Relaxed structures from a DFT study of a C dangling bond (backed by three Si) near the interface of SiO2 on the polar faces of 4H-SiC (model 4)

They can include metastable forms and reference structures, such as a clean host or a free molecule. Learned potentials proposed many of the starting structures, and made any amorphous part.

A reaction's end (C92H9O62Si118, net moment 1 μB), relaxed in r2SCAN:
281
Lattice="11.0972 0 0 -0.4268 11.089 0 -0.2095 -0.4619 25.8273" pbc="T T T"
C 10.221 9.234 0.548
C 8.887 4.1 0.637
C 1.662 0.401 0.719
C 9.743 1.118 0.726
C 6.707 1.896 0.71
C 0.765 3.329 0.714
C 7.184 9.959 0.688
C 3.774 2.57 0.839
C 5.928 4.698 0.804
C 2.955 5.526 0.782
C -0.025 6.276 0.765
C 5.072 7.727 0.825
C 2.186 8.556 0.767
C 4.186 10.655 0.753
C 8.063 7.017 0.949
Si 6.319 0.138 1.273
Si 0.357 1.607 1.349
Si 8.452 2.358 1.305
Si 10.595 4.565 1.34
Si 1.693 6.782 1.315
Si 9.801 7.53 1.305
Si 0.812 9.752 1.306
Si 8.927 10.457 1.268
Si 3.359 0.838 1.389
Si 2.483 3.812 1.362
Si 7.633 5.275 1.367
Si 4.655 5.995 1.362
Si 6.767 8.239 1.375
Si 5.449 3.047 1.528
Si 3.844 8.963 1.521
C 6.355 0.121 3.209
C 0.37 1.595 3.239
C 8.476 2.341 3.219
C 10.606 4.554 3.237
C 1.673 6.785 3.227
C 9.782 7.525 3.225
C 0.804 9.724 3.215
C 8.918 10.457 3.192
C 3.364 0.842 3.276
C 2.496 3.809 3.261
C 7.629 5.279 3.27
C 4.665 6.01 3.266
C 6.778 8.255 3.273
C 5.482 3.054 3.359
C 3.815 8.98 3.354
Si 9.757 1.1 3.847
Si 1.649 0.359 3.871
Si 6.785 1.827 3.893
Si 3.765 2.569 3.919
Si 0.788 3.321 3.873
Si 8.911 4.053 3.879
Si 5.93 4.791 3.918
Si 2.941 5.537 3.87
Si -0.043 6.286 3.852
Si 8.07 7.019 3.864
Si 5.09 7.737 3.919
Si 2.081 8.495 3.888
Si 10.194 9.239 3.855
Si 7.209 9.982 3.856
Si 4.236 10.72 3.904
C 9.758 1.1 5.748
C -0.051 6.28 5.746
C 10.19 9.24 5.749
C 1.651 0.362 5.76
C 6.786 1.833 5.781
C 3.781 2.574 5.791
C 0.791 3.318 5.759
C 8.912 4.051 5.767
C 5.932 4.795 5.791
C 2.937 5.539 5.757
C 8.062 7.016 5.759
C 5.081 7.75 5.792
C 2.077 8.499 5.77
C 7.207 9.98 5.755
C 4.229 10.719 5.784
Si 8.062 0.606 6.41
Si 5.076 1.348 6.42
Si 2.071 2.091 6.401
Si 10.187 2.82 6.402
Si 7.211 3.56 6.415
Si 4.216 4.304 6.398
Si 1.226 5.044 6.38
Si 9.339 5.78 6.388
Si 6.356 6.52 6.412
Si 3.363 7.263 6.397
Si 0.369 8.005 6.391
Si 8.483 8.745 6.387
Si 5.506 9.483 6.412
Si 2.513 10.225 6.398
Si 10.613 10.964 6.389
C -0.055 -0.118 8.284
C 8.058 0.608 8.309
C 5.077 1.345 8.313
C 2.075 2.101 8.287
C 10.188 2.819 8.307
C 7.212 3.561 8.313
C 4.22 4.3 8.277
C 1.226 5.044 8.267
C 9.333 5.779 8.281
C 6.342 6.521 8.298
C 3.362 7.262 8.284
C 0.368 8.007 8.285
C 8.479 8.745 8.284
C 5.504 9.485 8.312
C 2.514 10.228 8.289
Si 1.658 0.379 8.901
Si 9.758 1.094 8.946
Si 6.783 1.84 8.948
Si 3.79 2.58 8.904
Si 0.795 3.332 8.923
Si 8.92 4.058 8.94
Si 5.92 4.79 8.917
Si 2.937 5.526 8.888
Si -0.054 6.269 8.892
Si 8.047 7.014 8.899
Si 5.065 7.76 8.926
Si 2.085 8.498 8.901
Si 10.184 9.25 8.903
Si 7.212 9.976 8.944
Si 4.218 10.708 8.945
C 1.664 0.392 10.771
C 6.782 1.843 10.846
C 3.794 2.575 10.775
C 0.794 3.34 10.82
C 8.924 4.064 10.846
C 5.912 4.785 10.8
C 2.94 5.513 10.754
C -0.05 6.269 10.766
C 8.04 7.013 10.768
C 5.059 7.763 10.821
C 2.084 8.496 10.779
C 10.188 9.256 10.783
C 7.212 9.979 10.848
C 9.751 1.091 10.853
C 4.215 10.704 10.853
Si 9.763 7.512 11.34
Si 3.369 0.88 11.442
Si 0.37 1.607 11.422
Si 2.526 3.787 11.421
Si 7.613 5.287 11.424
Si 4.628 6.026 11.403
Si 1.668 6.75 11.361
Si 6.778 8.251 11.44
Si 0.813 9.755 11.37
Si 6.355 0.119 11.489
Si 8.487 2.344 11.498
Si 5.472 3.058 11.451
Si 10.628 4.583 11.502
Si 3.764 8.975 11.49
Si 8.917 10.446 11.526
C 1.701 6.698 13.203
C 9.755 7.51 13.158
C 0.853 9.804 13.214
C 0.355 1.613 13.28
C 2.637 3.67 13.323
C 7.573 5.275 13.307
C 4.606 6.03 13.274
C 6.783 8.243 13.331
C 6.353 0.121 13.389
C 3.404 1.031 13.361
C 8.468 2.357 13.421
C 5.317 3.012 13.369
C 10.654 4.607 13.51
C 3.742 8.976 13.468
C 8.924 10.416 13.558
C 3.781 2.577 13.792
Si 8.103 7.014 13.833
Si 1.672 0.423 13.883
Si 5.817 4.774 13.904
Si 2.936 5.464 13.879
Si 0.008 6.479 13.948
Si 5.092 7.707 13.942
Si 1.908 8.427 13.941
Si 9.784 1.111 14.015
Si 6.735 1.86 14.016
Si 0.866 3.288 13.971
Si 8.867 4.111 14.03
Si 10.355 9.106 13.954
Si 4.192 10.758 13.981
Si 7.139 9.937 14.073
H 3.764 2.593 14.885
C 0.388 8.014 15.165
O 8.426 6.973 15.447
O 1.498 0.454 15.532
O 5.644 4.89 15.534
O 2.806 5.444 15.509
O 10.057 1.222 15.649
O 6.925 1.917 15.646
O 0.891 3.03 15.616
O 5.362 7.495 15.559
O 4.245 10.685 15.625
O 8.595 4.34 15.654
O 6.756 9.853 15.699
Si 0.473 1.551 16.188
H 0.391 8.071 16.246
Si 8.441 5.735 16.5
Si 5.593 6.196 16.518
Si 5.441 10.209 16.62
Si 2.874 5.498 17.118
Si 6.699 1.847 17.241
O 7.028 6.009 17.307
O 9.765 5.725 17.411
O 1.423 6.108 17.53
O 4.286 6.257 17.482
O 6.257 0.347 17.586
O 5.463 2.832 17.555
O 0.573 1.485 17.776
O 4.845 9.195 17.758
O 3.153 4.101 17.887
O 7.977 2.058 18.229
Si -0.044 6.216 18.233
O -0.384 7.775 18.544
Si 4.428 3.423 18.637
O 10.474 10.402 19.114
Si 0.216 0.893 19.232
Si 4.543 9.638 19.303
O 3.884 -0.255 19.445
O 3.712 2.296 19.499
O 5.369 4.308 19.637
O 0.031 5.258 19.558
Si -0.043 8.967 19.584
O 1.56 9.007 19.714
O 10.091 1.798 19.809
Si 8.469 1.982 19.79
O 5.898 10.051 20.018
O 1.551 0.944 20.149
Si 3.172 0.976 20.203
O 2.243 6.476 20.22
O 4.009 8.374 20.168
O 7.883 3.38 20.412
Si 2.508 8.035 20.594
O 7.947 0.758 20.735
Si 6.399 3.923 20.84
Si 1.075 5.473 20.758
O 8.191 9.229 20.863
O 10.554 8.512 21.054
Si 7.043 10.339 21.073
O 1.799 4.176 21.413
O 5.749 2.675 21.634
O 3.631 1.089 21.764
O 6.505 5.234 21.778
O 8.624 6.766 21.828
Si 9.136 8.304 21.782
O 0.39 6.209 22.028
O 2.136 8.248 22.173
Si 4.528 2.178 22.547
O 6.563 10.054 22.599
Si 7.468 6.088 22.749
Si 2.402 4.407 22.923
O 3.709 3.493 23.029
Si 1.384 7.071 23.012
O 2.605 5.993 23.296
O 9.19 8.78 23.335
O 6.651 7.364 23.416
Si 6.265 8.939 23.743
O 8.118 5.009 23.811
O 5.173 1.523 23.893
O 4.658 9.022 23.964
O 2.997 -0.352 24.15
O 1.116 1.496 24.12
O 7.653 2.42 24.08
O 10.099 3.171 24.093
O 1.375 4.031 24.09
O 0.318 7.556 24.13
O -0.013 10.146 24.094
H 9.365 6.691 24.5
Si 10.354 8.764 24.486
Si 8.623 3.643 24.564
Si 1.516 0.043 24.693
Si 0.474 2.862 24.696
Si 6.254 2.223 24.875
H 8.799 6.963 24.895
Si 3.483 9.615 24.886
O 7.053 9.481 25.059
O 5.749 3.797 25.22
O 2.465 8.32 25.206
H 9.536 0.663 25.453
H 2.778 5.076 25.519
H -0.205 5.793 25.499
H 3.629 2.119 25.573
H 4.798 7.272 25.56

A reaction's end (C92H9O62Si118, net moment 1 μB), relaxed in r2SCAN:
281
Lattice="11.0972 0 0 -0.4268 11.089 0 -0.2095 -0.4619 25.8273" pbc="T T T"
C 10.209 9.221 0.573
C 1.647 0.394 0.721
C 9.736 1.121 0.726
C 6.71 1.913 0.695
C 0.761 3.327 0.716
C 8.882 4.118 0.651
C 7.176 9.959 0.693
C 4.18 10.663 0.748
C 3.767 2.572 0.835
C 5.918 4.71 0.817
C 2.945 5.531 0.783
C -0.041 6.277 0.768
C 8.029 7.022 0.812
C 5.069 7.734 0.834
C 2.183 8.558 0.767
Si 6.314 0.148 1.262
Si 8.45 2.368 1.304
Si 10.593 4.566 1.347
Si 1.681 6.787 1.313
Si 9.764 7.519 1.309
Si 0.805 9.747 1.311
Si 8.917 10.459 1.27
Si 3.349 0.839 1.383
Si 0.351 1.605 1.351
Si 2.478 3.814 1.361
Si 7.623 5.294 1.388
Si 4.644 6.003 1.369
Si 6.764 8.238 1.399
Si 5.443 3.052 1.523
Si 3.839 8.969 1.52
C 6.351 0.125 3.203
C 0.364 1.597 3.241
C 8.471 2.347 3.219
C 10.603 4.555 3.241
C 1.663 6.788 3.227
C 9.763 7.52 3.221
C 0.797 9.722 3.219
C 8.912 10.46 3.193
C 3.356 0.844 3.273
C 2.491 3.811 3.261
C 7.625 5.288 3.275
C 4.657 6.015 3.271
C 6.775 8.256 3.279
C 5.477 3.057 3.356
C 3.81 8.984 3.354
Si 9.751 1.102 3.848
Si 1.643 0.359 3.871
Si 6.781 1.83 3.892
Si 3.759 2.571 3.917
Si 0.783 3.322 3.875
Si 8.905 4.058 3.881
Si 5.925 4.795 3.919
Si 2.932 5.54 3.871
Si -0.053 6.289 3.853
Si 8.062 7.021 3.881
Si 5.085 7.741 3.923
Si 2.076 8.496 3.889
Si 10.185 9.235 3.854
Si 7.203 9.985 3.857
Si 4.23 10.724 3.901
C 9.753 1.102 5.749
C -0.057 6.282 5.747
C 10.184 9.24 5.748
C 1.646 0.363 5.761
C 6.781 1.835 5.781
C 3.776 2.576 5.79
C 0.787 3.319 5.76
C 8.907 4.054 5.769
C 5.926 4.797 5.793
C 2.931 5.541 5.758
C 8.057 7.018 5.769
C 5.075 7.752 5.795
C 2.072 8.5 5.771
C 7.202 9.984 5.756
C 4.224 10.722 5.783
Si 8.057 0.608 6.411
Si 5.072 1.35 6.42
Si 2.066 2.092 6.401
Si 10.183 2.822 6.403
Si 7.206 3.562 6.416
Si 4.211 4.306 6.398
Si 1.22 5.046 6.382
Si 9.335 5.781 6.392
Si 6.349 6.522 6.417
Si 3.358 7.264 6.399
Si 0.364 8.007 6.392
Si 8.478 8.748 6.391
Si 5.501 9.486 6.413
Si 2.509 10.227 6.398
Si 10.607 10.964 6.389
C -0.059 -0.117 8.284
C 8.054 0.61 8.31
C 5.074 1.346 8.314
C 2.072 2.102 8.287
C 10.184 2.821 8.308
C 7.208 3.563 8.314
C 4.216 4.301 8.278
C 1.222 5.045 8.268
C 9.33 5.78 8.285
C 6.337 6.522 8.301
C 3.358 7.264 8.287
C 0.364 8.008 8.287
C 8.475 8.748 8.286
C 5.5 9.487 8.314
C 2.51 10.229 8.29
Si 1.655 0.38 8.901
Si 9.754 1.095 8.946
Si 6.779 1.841 8.949
Si 3.786 2.581 8.905
Si 0.792 3.333 8.924
Si 8.917 4.059 8.942
Si 5.916 4.792 8.919
Si 2.934 5.528 8.889
Si -0.057 6.27 8.895
Si 8.043 7.015 8.901
Si 5.061 7.762 8.928
Si 2.081 8.5 8.903
Si 10.18 9.251 8.904
Si 7.209 9.979 8.945
Si 4.214 10.71 8.946
C 1.662 0.393 10.772
C 6.78 1.844 10.847
C 3.791 2.576 10.775
C 0.791 3.341 10.821
C 8.921 4.064 10.847
C 5.909 4.786 10.802
C 2.938 5.514 10.756
C -0.052 6.27 10.768
C 8.037 7.014 10.77
C 5.057 7.765 10.823
C 2.082 8.496 10.781
C 10.185 9.257 10.784
C 7.21 9.981 10.849
C 9.748 1.092 10.854
C 4.213 10.705 10.854
Si 9.761 7.513 11.341
Si 3.366 0.881 11.442
Si 0.367 1.608 11.422
Si 2.524 3.788 11.422
Si 7.611 5.288 11.425
Si 4.625 6.027 11.405
Si 1.666 6.75 11.364
Si 6.776 8.252 11.441
Si 0.811 9.756 11.371
Si 6.352 0.12 11.49
Si 8.485 2.345 11.499
Si 5.47 3.059 11.452
Si 10.626 4.584 11.503
Si 3.761 8.976 11.492
Si 8.915 10.448 11.527
C 1.701 6.697 13.207
C 9.754 7.511 13.16
C 0.852 9.804 13.215
C 0.354 1.614 13.28
C 2.636 3.67 13.323
C 7.572 5.276 13.307
C 4.606 6.03 13.275
C 6.782 8.245 13.334
C 6.351 0.122 13.39
C 3.404 1.031 13.361
C 8.467 2.358 13.422
C 5.316 3.013 13.37
C 10.653 4.608 13.511
C 3.74 8.977 13.469
C 8.923 10.418 13.559
C 3.779 2.578 13.793
Si 8.102 7.015 13.834
Si 1.671 0.423 13.881
Si 5.817 4.775 13.905
Si 2.937 5.462 13.882
Si 0.007 6.479 13.949
Si 5.092 7.708 13.943
Si 1.907 8.427 13.943
Si 9.783 1.112 14.017
Si 6.734 1.861 14.016
Si 0.865 3.289 13.971
Si 8.865 4.111 14.03
Si 10.354 9.107 13.955
Si 4.191 10.758 13.983
Si 7.139 9.939 14.074
H 3.762 2.593 14.886
C 0.386 8.015 15.166
O 8.426 6.972 15.448
O 1.5 0.452 15.53
O 5.649 4.893 15.535
O 2.817 5.431 15.514
O 6.921 1.919 15.646
O 0.893 3.031 15.616
O 5.364 7.497 15.56
O 4.245 10.682 15.627
O 10.059 1.223 15.651
O 8.593 4.338 15.654
O 6.76 9.862 15.702
Si 0.476 1.551 16.186
H 0.388 8.072 16.248
Si 8.443 5.733 16.499
Si 5.599 6.198 16.519
Si 5.444 10.215 16.623
Si 2.886 5.491 17.123
Si 6.713 1.851 17.244
O 7.032 6.01 17.309
O 9.771 5.719 17.405
O 1.431 6.098 17.527
O 4.293 6.259 17.485
O 6.244 0.358 17.589
O 5.504 2.863 17.579
O 0.587 1.485 17.774
O 4.863 9.191 17.76
O 3.174 4.102 17.906
O 8.007 2.038 18.216
Si -0.037 6.206 18.226
O -0.375 7.766 18.537
Si 4.453 3.431 18.659
O 10.502 10.394 19.106
Si 0.239 0.887 19.228
Si 4.555 9.625 19.305
O 3.892 -0.274 19.442
O 3.744 2.282 19.499
O 0.036 5.245 19.548
Si -0.023 8.956 19.574
O 5.379 4.315 19.678
O 1.58 8.982 19.707
O 10.114 1.788 19.809
Si 8.494 1.977 19.778
O 5.905 10.046 20.028
O 1.574 0.94 20.145
Si 3.193 0.965 20.2
O 2.257 6.45 20.215
O 4.025 8.354 20.165
O 7.914 3.382 20.389
Si 2.525 8.009 20.589
O 7.962 0.762 20.726
Si 1.081 5.451 20.748
Si 6.431 3.894 20.852
O 8.212 9.249 20.857
O 10.567 8.502 21.043
Si 7.055 10.348 21.073
O 1.795 4.148 21.402
O 5.802 2.605 21.595
O 8.597 6.761 21.748
Si 9.143 8.287 21.749
O 3.655 1.067 21.762
O 6.544 5.156 21.856
O 0.394 6.19 22.015
O 2.15 8.217 22.168
Si 4.57 2.158 22.52
O 6.582 10.067 22.603
Si 7.492 6.107 22.744
O 3.778 3.506 22.948
Si 2.437 4.371 22.896
Si 1.397 7.036 23.002
O 2.613 5.955 23.282
O 9.185 8.701 23.324
O 6.647 7.377 23.383
Si 6.263 8.949 23.738
O 5.201 1.541 23.889
O 8.222 5.154 23.882
O 4.656 9.045 23.955
O 1.004 1.431 24.117
O 7.653 2.534 24.056
O 10.12 3.248 24.099
O 1.467 3.934 24.088
O 0.355 7.503 24.144
O -0.03 10.055 24.117
O 2.966 -0.353 24.15
Si 10.334 8.661 24.503
Si 8.65 3.719 24.584
Si 1.469 -0.002 24.692
Si 0.475 2.844 24.696
H 9.316 7.048 24.742
Si 6.269 2.271 24.868
Si 3.472 9.624 24.881
O 7.058 9.449 25.064
O 5.744 3.834 25.225
O 2.472 8.318 25.208
H 9.534 0.664 25.453
H 2.771 5.081 25.52
H -0.234 5.791 25.5
H 3.623 2.12 25.569
H 7.729 6.546 25.552
H 4.807 7.281 25.569

A reaction's end (C92H9O62Si118, net moment 1 μB), relaxed in r2SCAN:
281
Lattice="11.0972 0 0 -0.4268 11.089 0 -0.2095 -0.4619 25.8273" pbc="T T T"
C 10.216 9.213 0.55
C 1.648 0.389 0.714
C 9.742 1.115 0.723
C 6.717 1.902 0.695
C 0.762 3.322 0.717
C 8.888 4.107 0.655
C 7.18 9.965 0.682
C 4.183 10.66 0.746
C 3.771 2.567 0.832
C 5.924 4.702 0.815
C 2.95 5.527 0.776
C -0.034 6.268 0.756
C 5.067 7.737 0.833
C 2.184 8.557 0.763
C 8.056 7.016 0.923
Si 6.317 0.143 1.267
Si 0.354 1.601 1.35
Si 8.455 2.36 1.305
Si 10.596 4.562 1.347
Si 1.686 6.782 1.304
Si 9.788 7.516 1.292
Si 0.807 9.743 1.31
Si 8.923 10.452 1.261
Si 3.351 0.836 1.38
Si 2.481 3.811 1.357
Si 7.629 5.281 1.376
Si 4.648 6.002 1.359
Si 6.766 8.241 1.365
Si 5.447 3.045 1.521
Si 3.841 8.969 1.52
C 6.351 0.123 3.204
C 0.366 1.594 3.239
C 8.474 2.341 3.218
C 10.606 4.553 3.24
C 1.667 6.786 3.22
C 9.774 7.52 3.218
C 0.798 9.721 3.215
C 8.915 10.456 3.185
C 3.357 0.841 3.27
C 2.494 3.808 3.257
C 7.625 5.281 3.274
C 4.66 6.012 3.264
C 6.777 8.256 3.266
C 5.479 3.052 3.354
C 3.81 8.983 3.353
Si 9.754 1.098 3.845
Si -0.047 6.286 3.849
Si 1.645 0.357 3.87
Si 6.783 1.827 3.891
Si 3.761 2.568 3.914
Si 0.787 3.32 3.872
Si 8.908 4.053 3.879
Si 5.925 4.791 3.915
Si 2.936 5.537 3.865
Si 8.065 7.02 3.864
Si 5.087 7.738 3.914
Si 2.077 8.494 3.885
Si 10.188 9.236 3.85
Si 7.206 9.983 3.85
Si 4.231 10.722 3.901
C 9.755 1.099 5.745
C -0.055 6.28 5.744
C 10.186 9.239 5.745
C 1.648 0.361 5.758
C 6.783 1.833 5.779
C 3.777 2.574 5.787
C 0.789 3.317 5.758
C 8.909 4.051 5.766
C 5.928 4.795 5.789
C 2.933 5.539 5.753
C 8.059 7.016 5.758
C 5.078 7.75 5.788
C 2.074 8.498 5.767
C 7.204 9.981 5.75
C 4.226 10.72 5.781
Si 8.058 0.606 6.408
Si 5.073 1.348 6.418
Si 2.068 2.091 6.399
Si 10.185 2.82 6.4
Si 7.208 3.56 6.414
Si 4.212 4.304 6.395
Si 1.222 5.044 6.378
Si 9.336 5.781 6.386
Si 6.352 6.52 6.41
Si 3.36 7.263 6.394
Si 0.366 8.005 6.389
Si 8.479 8.745 6.385
Si 5.503 9.484 6.409
Si 2.51 10.225 6.396
Si 10.609 10.963 6.386
C -0.058 -0.118 8.281
C 8.056 0.608 8.307
C 5.075 1.345 8.312
C 2.073 2.101 8.285
C 10.185 2.82 8.305
C 7.209 3.562 8.311
C 4.217 4.301 8.275
C 1.223 5.044 8.265
C 9.331 5.779 8.28
C 6.339 6.521 8.295
C 3.36 7.263 8.282
C 0.365 8.007 8.284
C 8.476 8.746 8.281
C 5.501 9.485 8.309
C 2.512 10.228 8.288
Si 1.656 0.379 8.899
Si 9.755 1.094 8.944
Si 6.78 1.841 8.947
Si 3.787 2.581 8.903
Si 0.793 3.332 8.921
Si 8.918 4.059 8.939
Si 5.917 4.791 8.915
Si 2.935 5.527 8.886
Si -0.056 6.269 8.891
Si 8.044 7.014 8.897
Si 5.062 7.761 8.924
Si 2.083 8.498 8.9
Si 10.181 9.25 8.9
Si 7.21 9.978 8.941
Si 4.216 10.709 8.944
C 1.662 0.392 10.769
C 6.78 1.844 10.845
C 3.792 2.576 10.774
C 0.792 3.341 10.819
C 8.922 4.064 10.845
C 5.91 4.786 10.799
C 2.938 5.514 10.754
C -0.051 6.27 10.765
C 8.038 7.014 10.767
C 5.057 7.764 10.82
C 2.082 8.495 10.778
C 10.186 9.257 10.781
C 7.21 9.981 10.846
C 9.749 1.092 10.852
C 4.213 10.705 10.851
Si 9.762 7.513 11.338
Si 3.367 0.88 11.441
Si 0.368 1.607 11.42
Si 2.524 3.788 11.421
Si 7.612 5.288 11.422
Si 4.625 6.027 11.403
Si 1.667 6.749 11.363
Si 6.776 8.253 11.438
Si 0.811 9.756 11.368
Si 6.353 0.12 11.489
Si 8.485 2.345 11.497
Si 5.47 3.06 11.45
Si 10.627 4.583 11.501
Si 3.762 8.976 11.489
Si 8.915 10.447 11.524
C 1.702 6.698 13.207
C 9.755 7.511 13.156
C 0.851 9.804 13.212
C 0.353 1.614 13.278
C 2.636 3.671 13.323
C 7.573 5.277 13.304
C 4.605 6.031 13.275
C 6.782 8.247 13.33
C 6.351 0.124 13.389
C 3.403 1.031 13.36
C 8.466 2.359 13.421
C 5.316 3.015 13.368
C 10.653 4.608 13.509
C 3.74 8.978 13.467
C 8.923 10.418 13.557
C 3.78 2.578 13.792
Si 8.101 7.017 13.828
Si 1.671 0.423 13.879
Si 5.818 4.777 13.904
Si 2.937 5.463 13.885
Si 0.006 6.48 13.948
Si 5.092 7.709 13.941
Si 1.906 8.428 13.941
Si 9.783 1.112 14.014
Si 6.732 1.863 14.016
Si 0.865 3.288 13.971
Si 8.866 4.113 14.029
Si 10.353 9.107 13.952
Si 4.191 10.759 13.984
Si 7.138 9.941 14.075
H 3.763 2.592 14.885
C 0.385 8.016 15.164
O 8.422 6.98 15.442
O 1.498 0.45 15.528
O 5.651 4.896 15.534
O 2.816 5.431 15.518
O 10.058 1.221 15.648
O 6.913 1.928 15.647
O 0.892 3.027 15.616
O 5.367 7.501 15.557
O 4.244 10.683 15.628
O 8.596 4.345 15.653
O 6.758 9.866 15.703
Si 0.474 1.547 16.186
H 0.387 8.075 16.246
Si 8.446 5.742 16.494
Si 5.603 6.203 16.517
Si 5.444 10.22 16.627
Si 2.888 5.503 17.129
Si 6.711 1.861 17.246
O 7.037 6.016 17.307
O 9.78 5.743 17.39
O 1.437 6.125 17.532
O 4.299 6.268 17.483
O 6.242 0.367 17.59
O 5.509 2.878 17.592
O 0.583 1.474 17.773
O 4.863 9.195 17.764
O 3.177 4.121 17.924
O 8.011 2.05 18.209
Si -0.036 6.218 18.229
O -0.386 7.766 18.585
Si 4.458 3.447 18.674
O 10.488 10.399 19.132
Si 0.237 0.89 19.234
Si 4.556 9.621 19.312
O 3.902 -0.268 19.44
O 3.75 2.292 19.506
O 0.036 5.229 19.529
Si -0.038 8.965 19.614
O 5.384 4.33 19.697
O 1.566 8.996 19.734
O 10.116 1.8 19.81
Si 8.496 1.988 19.772
O 5.918 10.02 20.028
O 1.579 0.946 20.141
Si 3.199 0.968 20.198
O 2.239 6.454 20.228
O 4.008 8.36 20.18
O 7.918 3.39 20.389
Si 2.508 8.013 20.608
O 7.958 0.765 20.706
Si 1.06 5.447 20.743
Si 6.443 3.909 20.869
O 8.207 9.255 20.934
O 10.561 8.535 21.095
Si 7.049 10.361 21.084
O 1.763 4.139 21.399
O 5.81 2.614 21.602
O 3.666 1.061 21.759
O 8.613 6.746 21.757
Si 9.141 8.276 21.803
O 6.572 5.157 21.886
O 0.349 6.19 21.994
O 2.116 8.213 22.186
Si 4.575 2.158 22.516
O 6.55 10.133 22.613
Si 7.505 6.13 22.778
O 3.762 3.499 22.928
Si 2.416 4.357 22.887
Si 1.343 7.025 22.996
O 2.551 5.944 23.262
O 6.677 7.444 23.345
O 9.178 8.612 23.403
Si 6.26 8.988 23.73
O 5.207 1.539 23.884
O 8.214 5.203 23.949
H 4.733 6.063 23.92
O 4.649 9.038 23.952
O 0.98 1.43 24.115
O 7.662 2.552 24.055
O 10.118 3.278 24.101
O 1.476 3.917 24.098
O -0.001 10.057 24.076
O 2.978 -0.335 24.151
H 5.044 5.457 24.208
O 0.306 7.465 24.159
Si 10.367 8.69 24.51
Si 8.646 3.745 24.594
Si 1.478 0.008 24.685
Si 0.464 2.845 24.7
Si 6.284 2.25 24.864
Si 3.47 9.627 24.878
O 7.039 9.518 25.054
O 5.747 3.799 25.236
O 2.451 8.332 25.199
H 9.537 0.665 25.45
H 2.772 5.074 25.513
H -0.242 5.784 25.488
H 3.628 2.115 25.566
H 4.793 7.29 25.571
